Relaxed crystal structures

Fe5CoGeP2 (Pm), relaxed in r2SCAN:
{"group": "Pm", "cell": {"a": 6.157, "b": 3.218, "c": 6.165, "beta": 120.59}, "sites": [["Co", "1a", 0.74, 0, 0.74], ["Fe", "1a", 0.2453, 0, 0.013], ["Fe", "1a", -0.0207, 0, 0.2532], ["Fe", "1b", 0.5941, 0.5, 0.0463], ["Fe", "1b", -0.0057, 0.5, 0.5954], ["Fe", "1b", 0.3705, 0.5, 0.3775], ["Ge", "1a", 0.3395, 0, 0.6779], ["P", "1a", 0.6582, 0, 0.3551], ["P", "1b", -0.0341, 0.5, -0.0183]]}

Fe6GeSi (P4/mmm), relaxed in r2SCAN:
{"group": "P4/mmm", "cell": {"a": 3.864, "c": 6.233}, "sites": [["Ge", "1a", 0, 0, 0], ["Si", "1d", 0.5, 0.5, 0.5], ["Fe", "1b", 0, 0, 0.5], ["Fe", "1c", 0.5, 0.5, 0], ["Fe", "4i", 0, 0.5, 0.2563]]}

Mn2Fe3NiGe2 (P-4m2), relaxed in r2SCAN:
{"group": "P-4m2", "cell": {"a": 3.708, "c": 7.262}, "sites": [["Ni", "1a", 0, 0, 0], ["Fe", "1b", 0.5, 0.5, 0], ["Fe", "1c", 0.5, 0.5, 0.5], ["Fe", "1d", 0, 0, 0.5], ["Ge", "2g", 0, 0.5, 0.2446], ["Mn", "2g", 0, 0.5, 0.7574]]}

Fe5CoGaGe (Pmm2), relaxed in r2SCAN:
{"group": "Pmm2", "cell": {"a": 3.944, "b": 3.941, "c": 6.143}, "sites": [["Co", "1a", 0, 0, 0], ["Fe", "1d", 0.5, 0.5, -0.0019], ["Fe", "1d", 0.5, 0.5, 0.4953], ["Fe", "1a", 0, 0, 0.4955], ["Ge", "1b", 0, 0.5, 0.2401], ["Ga", "1c", 0.5, 0, 0.7529], ["Fe", "1b", 0, 0.5, 0.7507], ["Fe", "1c", 0.5, 0, 0.2428]]}

Fe14CoGaGe4 (I-4), relaxed in r2SCAN:
{"group": "I-4", "cell": {"a": 8.724, "c": 6.34}, "sites": [["Ga", "2a", 0, 0, 0], ["Fe", "2b", 0, 0, 0.5], ["Co", "2c", 0, 0.5, 0.25], ["Fe", "2d", 0, 0.5, 0.75], ["Ge", "8g", 0.3994, 0.7994, -0.0172], ["Fe", "8g", 0.4007, 0.7982, 0.5159], ["Fe", "8g", 0.1051, 0.1931, 0.2518], ["Fe", "8g", 0.0942, 0.2123, 0.7502]]}

Fe3Ge (Pmmn), relaxed in r2SCAN:
{"group": "Pmmn", "origin": 2, "cell": {"a": 5.085, "b": 4.247, "c": 4.568}, "sites": [["Ge", "2a", 0.25, 0.25, 0.6648], ["Fe", "2b", 0.25, 0.75, 0.3568], ["Fe", "4f", 0.0097, 0.25, 0.151]]}

Fe5CoGaGe (P4/mmm), relaxed in r2SCAN:
{"group": "P4/mmm", "cell": {"a": 3.628, "c": 7.408}, "sites": [["Fe", "1a", 0, 0, 0], ["Co", "1b", 0, 0, 0.5], ["Fe", "4i", 0, 0.5, 0.2526], ["Ge", "1c", 0.5, 0.5, 0], ["Ga", "1d", 0.5, 0.5, 0.5]]}

Fe3Ge (I4/mmm), relaxed in r2SCAN:
{"group": "I4/mmm", "cell": {"a": 3.605, "c": 7.584}, "sites": [["Ge", "2a", 0, 0, 0], ["Fe", "2b", 0, 0, 0.5], ["Fe", "4d", 0, 0.5, 0.25]]}

Fe3Ge (Immm), relaxed in r2SCAN:
{"group": "Immm", "cell": {"a": 3.142, "b": 3.987, "c": 7.852}, "sites": [["Ge", "2a", 0, 0, 0], ["Fe", "2c", 0.5, 0.5, 0], ["Fe", "4j", 0.5, 0, 0.2564]]}
